Relaxed surfaces of DyCd (Pm-3m)

Miller indices refer to the conventional cell with roughly a = 3.7 Å. A slab's termination, or an adsorbate's site, needn't be the most stable one. Unless it was free, the lattice is the bulk crystal's, which may come from another functional.

A (110) slab (6 Cd and 6 Dy atoms), relaxed in r2SCAN:
12
Lattice="3.7196 0 0 0 5.2603 0 0 0 28.4908" pbc="T T F"
Dy 0 0 7.702
Cd 1.86 2.63 7.724
Cd 1.86 0 10.286
Dy 0 2.63 10.314
Dy 0 0 12.912
Cd 1.86 2.63 12.93
Cd 1.86 0 15.56
Dy 0 2.63 15.579
Dy 0 0 18.177
Cd 1.86 2.63 18.205
Cd 1.86 0 20.767
Dy 0 2.63 20.789

A (100) slab (4 Cd and 4 Dy atoms), relaxed in r2SCAN with the first 4 atoms held:
8
Lattice="3.7196 0 0 0 3.7196 0 0 0 28.3586" pbc="T T F"
Cd 1.86 1.86 11.39
Dy 0 0 13.249
Cd 1.86 1.86 15.109
Dy 0 0 16.969
Cd 1.86 1.86 7.664
Dy 0 0 9.472
Cd 1.86 1.86 18.872
Dy 0 0 20.569

A (211) slab (10 Cd and 10 Dy atoms), relaxed in r2SCAN:
20
Lattice="5.2603 0 0 0 6.4425 0 0 0 29.0067" pbc="T T F"
Dy 0 0.007 7.876
Cd 0 3.198 7.89
Cd 2.63 1.276 8.959
Dy 2.63 4.413 9.176
Dy 0 2.086 10.742
Cd 0 5.283 10.813
Dy 2.63 0.064 12.183
Cd 2.63 3.325 12.164
Cd 0 0.991 13.81
Dy 0 4.25 13.802
Dy 2.63 2.193 15.204
Cd 2.63 5.451 15.196
Cd 0 3.118 16.843
Dy 0 6.378 16.823
Cd 2.63 1.159 18.194
Dy 2.63 4.356 18.264
Dy 0 2.03 19.831
Cd 0 5.167 20.048
Cd 2.63 3.245 21.117
Dy 2.63 6.435 21.13

A (111) slab (14 Cd and 14 Dy atoms), relaxed in r2SCAN:
28
Lattice="5.2603 0 0 0 9.1111 0 0 0 30.3726" pbc="T T F"
Cd 0 0.012 7.97
Dy 2.63 7.454 8.81
Dy 0 3.114 8.897
Cd 2.63 1.442 9.538
Cd 0 6.115 9.827
Dy 0 0.072 10.904
Dy 2.63 4.467 10.914
Cd 2.63 7.558 11.927
Cd 0 3.047 12.051
Dy 2.63 1.484 13.024
Dy 0 6.099 13.044
Cd 0 0.015 14.136
Cd 2.63 4.541 14.124
Dy 0 3.037 15.186
Dy 2.63 7.593 15.186
Cd 2.63 1.533 16.249
Cd 0 6.06 16.237
Dy 2.63 4.591 17.349
Dy 0 9.086 17.329
Cd 0 3.027 18.322
Cd 2.63 7.627 18.445
Dy 2.63 1.607 19.458
Dy 0 6.002 19.469
Cd 0 9.07 20.546
Cd 2.63 4.632 20.834
Dy 0 2.961 21.476
Dy 2.63 7.732 21.563
Cd 0 6.062 22.403
